Crystal record: Ba2Ga4Se3STe4 (Pm)

Ba2Ga4Se3STe4 was built from BaGa2Se2Te2 (Cccm; itself a constructed crystal) by replacing 25% of the Se by S in an ordered pattern.

Method
The geometry is from r2SCAN (our DFT code, 500 eV cutoff) under symmetry constraints. Single-point runs followed with the hybrid HSE06 (our DFT code). Values from PBEsol (our DFT code) follow a separate relaxation.

Computing times, on virtual CPUs of a shared AMD EPYC server
Method | k-points | One run
r2SCAN (our DFT code) | 5×5×3 | 2.3 min on 2 CPUs
PBEsol (our DFT code) | 5×5×3 | 3 min on 1 CPU
TASK (GPAW) | 5×5×3 | not given
PBE0 (our DFT code) | 3×3×2 | 1.9 min on 2 CPUs
HSE06 (our DFT code) | 3×3×2 | 1.8 min on 2 CPUs
One run is the wall time to compute the 14-atom cell from scratch, at fixed geometry with those k-points, plus any analysis of its bands, orbitals and charges, which differs between methods.

Spin-orbit coupling is left out of the properties listed below, though the crystal holds Te. The formation energy's elemental references include the S8 molecule.

Structure
The crystal is monoclinic, Pm (No. 6), with a = 6.554 Å, b = 11.739 Å, c = 6.765 Å, β = 118.4°. Its sites are Ga 1a (0.247, 0, 0.514), 1a (0.757, 0, 0.473), 1b (0.727, 1/2, 0.482), 1b (0.272, 1/2, 0.522); S 1a (0.878, 0, 0.205); Se 1a (0.138, 0, 0.809), 1b (0.672, 1/2, 0.815), 1b (0.326, 1/2, 0.189); Te 2c (0.001, 0.3306, 0.505), 2c (0.500, 0.1685, 0.490); Ba 2c (0.990, 0.2462, 0.001).

Stability
At 0 K, r2SCAN finds no imaginary vibration at the zone centre.

Properties
Band gap (eV): r2SCAN gives 1.46, HSE06 gives 1.94, PBEsol gives 1.02
Formation energy (eV/atom): r2SCAN gives −1.113, PBEsol gives −0.923
Volume per atom (Å³): r2SCAN gives 32.69, PBEsol gives 31.06
Mean static permittivity: r2SCAN gives 10.5

In r2SCAN the gap is indirect; the valence edge is mainly Te p and Se p. PBE0 typically makes a semiconductor's gap 0.5 eV too wide. The hybrid PBE0 in our DFT code disagrees on the band gap, giving 2.60 eV.